Relaxed structures: C2/c MgGeO3(110) on P42/nmc ZrO2(001)

2 cells of MgGeO3(110) on 5 of ZrO2(001), with [001] along [110]; the film is strained by +1.9% and −4.5% in the plane and +1.4% along its normal. The learned potential PET-MAD placed the film on the substrate, for up to three pairs of terminations. DFT then relaxed up to 6 Å on each side of the interface, with the rest of the substrate held and the rest of the film rigid, and the same atoms of each slab alone.

The interface (24 Ge, 24 Mg, 142 O and 35 Zr atoms), relaxed in r2SCAN+rVV10:
225
Lattice="3.5958 3.5958 0 -10.7875 7.1917 0 0 0 51.2" pbc="T T F"
O -1.817 3.604 6.737
O 1.779 3.603 6.737
O -9.008 7.199 6.737
O -5.412 7.199 6.737
O -1.817 7.199 6.737
Zr -1.815 1.804 7.685
Zr 1.781 1.804 7.685
Zr -5.411 5.4 7.685
Zr -1.815 5.4 7.685
Zr -5.411 8.995 7.685
O -0.016 1.808 8.622
O -7.208 5.404 8.622
O -3.612 5.404 8.622
O -0.016 5.404 8.622
O -7.208 9 8.622
O -1.815 3.605 9.354
O 1.781 3.605 9.354
O -9.006 7.201 9.354
O -5.41 7.201 9.354
O -1.815 7.201 9.354
Zr -3.615 3.597 10.325
Zr -0.019 3.597 10.325
Zr 3.577 3.597 10.325
Zr -7.211 7.193 10.325
Zr -3.615 7.193 10.325
O -0.006 1.799 11.33
O -7.198 5.395 11.33
O -3.602 5.395 11.33
O -0.007 5.395 11.33
O -7.198 8.991 11.33
O -1.8 3.596 11.934
O 1.796 3.596 11.934
O -8.991 7.192 11.934
O -5.395 7.192 11.934
O -1.799 7.192 11.934
Zr -1.798 1.798 12.944
Zr 1.798 1.798 12.944
Zr -5.394 5.394 12.944
Zr -1.798 5.394 12.944
Zr -5.394 8.99 12.944
O 0 1.798 13.985
O -7.192 5.394 13.985
O -3.596 5.394 13.985
O 0 5.394 13.985
O -7.192 8.99 13.985
O -5.394 3.596 14.504
O -1.798 3.596 14.504
O 1.798 3.596 14.504
O -8.99 7.192 14.504
O -5.394 7.192 14.504
Zr 0 0 15.545
Zr -3.596 3.596 15.545
Zr 0 3.596 15.545
Zr -7.192 7.192 15.545
Zr -3.596 7.192 15.545
O 0 1.798 16.586
O -7.192 5.394 16.586
O -3.596 5.394 16.586
O 0 5.394 16.586
O -7.192 8.99 16.586
O -5.394 3.596 17.104
O -1.798 3.596 17.104
O 1.798 3.596 17.104
O -8.99 7.192 17.104
O -5.394 7.192 17.104
Zr -1.798 1.798 18.145
Zr 1.798 1.798 18.145
Zr -5.394 5.394 18.145
Zr -1.798 5.394 18.145
Zr -5.394 8.99 18.145
O 0.022 1.967 19.142
O -3.616 5.346 19.155
O -7.181 5.42 19.217
O 0.017 5.431 19.18
O -7.229 8.864 19.196
O -5.376 7.199 19.634
O -1.784 3.652 19.671
O 1.902 3.697 19.749
O -1.847 7.174 19.689
O -9.082 7.099 19.848
Zr -3.592 3.576 20.638
Zr 0.039 3.542 20.734
Zr -7.149 7.162 20.68
Zr -3.643 7.262 20.768
Zr 3.545 3.583 20.945
O 0.551 1.795 21.636
O -3.616 5.384 21.702
O -7.721 5.409 21.796
O -0.103 5.42 21.757
O -7.293 8.896 21.891
O -1.695 3.423 22.16
O -5.647 6.891 22.168
O -1.979 7.262 22.257
O 1.894 3.847 22.443
Zr -1.819 5.317 23.02
O -9.474 7.151 23.359
Zr -5.585 8.697 23.358
Zr -5.063 5.3 23.454
Zr -2.018 1.926 23.599
Zr 1.671 1.97 23.568
O -3.345 4.388 24.029
O -0.16 2.346 24.134
O -0.469 5.276 24.432
O -4.623 7.099 24.395
O -7.223 8.622 24.587
O -5.89 4.216 25.015
O 2.198 3.736 25.055
O -8.134 5.908 25.374
Mg -6.619 10.311 25.526
Mg -4.187 3.298 25.643
O -2.255 2.59 25.861
Ge -3.882 7.941 25.921
O -9.373 8.31 26.296
Ge 1.5 4.554 26.429
Mg -7.415 7.636 26.442
O -3.672 4.929 26.579
O -5.305 7.169 26.838
O 0.139 3.59 26.999
Mg -1.875 4.22 26.957
O -6.898 9.43 27.31
O -1.137 5.974 27.353
O -6.538 4.717 27.549
Ge 0.597 1.938 27.575
Ge -4.936 5.576 27.556
O -1.009 1.13 27.833
O -8.123 6.881 28.619
O -2.555 3.371 28.744
Ge -6.124 9.673 28.823
Ge -0.567 6.202 28.946
O 1.343 2.208 29.078
O -4.201 5.8 29.095
O -5.724 8.099 29.55
O -0.19 4.581 29.631
Mg -3.585 7.581 29.651
Mg 1.9 3.986 29.764
O -1.594 6.92 30.127
Ge -7.121 7.121 30.115
O -6.97 10.512 30.105
Ge -1.566 3.587 30.222
O -6.533 5.599 30.584
O -1.054 2.039 30.667
Mg 0.825 1.487 30.912
Mg -4.569 5.083 30.912
O -2.57 4.427 31.342
O -7.963 8.023 31.342
O 1.504 3.215 31.654
O -3.89 6.811 31.654
Mg -1.89 6.157 32.083
Mg -7.284 9.753 32.083
O 0.056 5.635 32.371
O -5.338 9.23 32.371
O 0.506 0.731 32.848
Ge 0.632 4.114 32.844
O -4.888 4.327 32.848
Ge -4.762 7.709 32.844
Mg -2.914 3.674 33.26
Mg -8.308 7.27 33.26
O -0.767 3.142 33.41
O -6.161 6.738 33.41
O -2.373 5.457 33.924
O -7.767 9.053 33.924
Ge -0.355 1.554 34.11
Ge -5.749 5.15 34.11
O 1.643 4.344 34.331
O -3.751 7.94 34.331
O -3.597 2.94 35.2
O -8.991 6.536 35.2
Ge -1.6 5.73 35.421
Ge -6.994 9.326 35.421
O 0.417 1.828 35.608
O -4.977 5.424 35.608
O -1.189 4.142 36.12
O -6.583 7.737 36.12
Mg 0.962 3.609 36.272
Mg -4.432 7.205 36.272
O 2.936 2.958 36.685
Ge -2.587 3.168 36.687
O -2.458 6.554 36.685
Ge -7.98 6.764 36.687
O -2.012 1.648 37.161
O -7.406 5.244 37.161
Mg -0.062 1.127 37.45
Mg -5.456 4.723 37.45
O -3.456 4.068 37.879
O -8.85 7.664 37.879
O 0.618 2.856 38.191
O -4.776 6.452 38.191
Mg -2.777 5.797 38.62
Mg -8.171 9.393 38.62
O -0.83 5.275 38.909
O -6.224 8.871 38.909
O -0.351 0.365 39.412
Ge -0.285 3.748 39.353
O -5.745 3.961 39.412
Ge -5.679 7.343 39.353
O -1.67 2.778 39.943
Mg -3.812 3.289 39.857
O -7.064 6.374 39.943
Mg -9.206 6.885 39.857
O -3.204 5.043 40.477
O -8.598 8.638 40.477
Ge -1.251 1.19 40.639
Ge -6.645 4.785 40.639
O 0.749 3.988 40.808
O -4.645 7.584 40.808
O -0.86 6.055 41.856
O -6.254 9.651 41.856
Ge -2.501 5.299 42.019
Ge -7.895 8.895 42.019
O -0.519 1.521 42.144
O -5.913 5.117 42.144
Mg 0.079 3.356 42.641
Mg -5.314 6.952 42.641
O -2.094 3.753 42.84
O -7.488 7.349 42.84
O 1.875 2.6 43.064
O -3.519 6.196 43.064
Ge -3.535 2.794 43.444
Ge -8.928 6.39 43.444
Mg 2.655 4.167 43.829
Mg -2.739 7.763 43.829
O 0.745 4.849 43.858
O -4.649 8.444 43.858
O -4.607 3.61 44.463
O -10.001 7.205 44.463

The strained slab of C2/c MgGeO3(110) alone (24 Ge, 24 Mg and 72 O atoms), relaxed in r2SCAN+rVV10:
120
Lattice="3.5958 3.5958 0 -10.7875 7.1917 0 0 0 33.6" pbc="T T F"
O 2.662 3.662 7.098
O -2.732 7.258 7.098
O -2.68 2.426 7.705
Mg -4.592 3.109 7.726
O -8.074 6.022 7.705
Mg -9.986 6.704 7.726
Ge 1.591 4.478 8.121
Ge -3.803 8.074 8.121
O -3.817 4.671 8.507
O -9.21 8.267 8.507
O 0.15 3.516 8.718
O -5.244 7.112 8.718
Mg -2.024 3.915 8.935
Mg -7.417 7.51 8.935
O -1.416 5.752 9.416
O -6.81 9.348 9.416
Ge 0.557 1.973 9.548
Ge -4.837 5.569 9.548
O -1.088 1.223 9.712
O -6.482 4.818 9.712
O -2.69 3.27 10.769
O -8.084 6.866 10.769
Ge -0.7 6.082 10.932
Ge -6.094 9.678 10.932
O 1.257 2.241 11.087
O -4.137 5.837 11.087
O -0.287 4.491 11.624
O -5.681 8.087 11.624
Mg 1.858 3.996 11.717
Mg -3.536 7.592 11.717
O -1.601 6.922 12.146
O -6.995 10.518 12.146
Ge -1.667 3.52 12.232
Ge -7.061 7.116 12.232
O -1.104 1.997 12.693
O -6.498 5.593 12.693
Mg 0.815 1.498 12.938
Mg -4.579 5.094 12.938
O -2.579 4.439 13.368
O -7.973 8.034 13.368
O 1.494 3.227 13.68
O -3.899 6.822 13.68
Mg -1.9 6.168 14.109
Mg -7.294 9.764 14.109
O 0.047 5.646 14.397
O -5.347 9.242 14.397
O 0.496 0.742 14.874
Ge 0.622 4.125 14.87
O -4.897 4.338 14.874
Ge -4.772 7.721 14.87
Mg -2.924 3.685 15.286
Mg -8.318 7.281 15.286
O -0.777 3.153 15.436
O -6.171 6.749 15.436
O -2.383 5.468 15.95
O -7.776 9.064 15.95
Ge -0.365 1.565 16.136
Ge -5.758 5.161 16.136
O 1.633 4.356 16.356
O -3.761 7.951 16.356
O -3.607 2.951 17.226
O -9.001 6.547 17.226
Ge -1.61 5.741 17.447
Ge -7.004 9.337 17.447
O 0.407 1.839 17.634
O -4.987 5.435 17.634
O -1.199 4.153 18.146
O -6.592 7.749 18.146
Mg 0.952 3.62 18.298
Mg -4.441 7.216 18.298
O 2.926 2.969 18.711
Ge -2.596 3.18 18.713
O -2.468 6.565 18.711
Ge -7.99 6.776 18.713
O -2.021 1.659 19.187
O -7.415 5.255 19.187
Mg -0.072 1.138 19.476
Mg -5.465 4.734 19.476
O -3.466 4.079 19.905
O -8.859 7.675 19.905
O 0.608 2.867 20.217
O -4.786 6.463 20.217
Mg -2.787 5.809 20.646
Mg -8.18 9.405 20.646
O -0.84 5.286 20.935
O -6.234 8.882 20.935
O -0.361 0.376 21.438
Ge -0.295 3.759 21.379
O -5.755 3.972 21.438
Ge -5.688 7.355 21.379
Mg -3.822 3.3 21.883
Mg -9.215 6.896 21.883
O -1.68 2.789 21.969
O -7.074 6.385 21.969
O -3.214 5.054 22.503
O -8.607 8.65 22.503
Ge -1.261 1.201 22.665
Ge -6.654 4.797 22.665
O 0.739 4 22.833
O -4.655 7.595 22.833
O -0.87 6.066 23.882
O -6.264 9.662 23.882
Ge -2.511 5.31 24.045
Ge -7.905 8.906 24.045
O -0.529 1.532 24.17
O -5.923 5.128 24.17
Mg 0.07 3.367 24.667
Mg -5.324 6.963 24.667
O -2.103 3.764 24.866
O -7.497 7.36 24.866
O 1.865 2.611 25.09
O -3.528 6.207 25.09
Ge -3.544 2.805 25.47
Ge -8.938 6.401 25.47
Mg 2.645 4.179 25.855
O 0.735 4.86 25.884
Mg -2.749 7.774 25.855
O -4.659 8.456 25.884
O -4.617 3.621 26.489
O -10.01 7.217 26.489
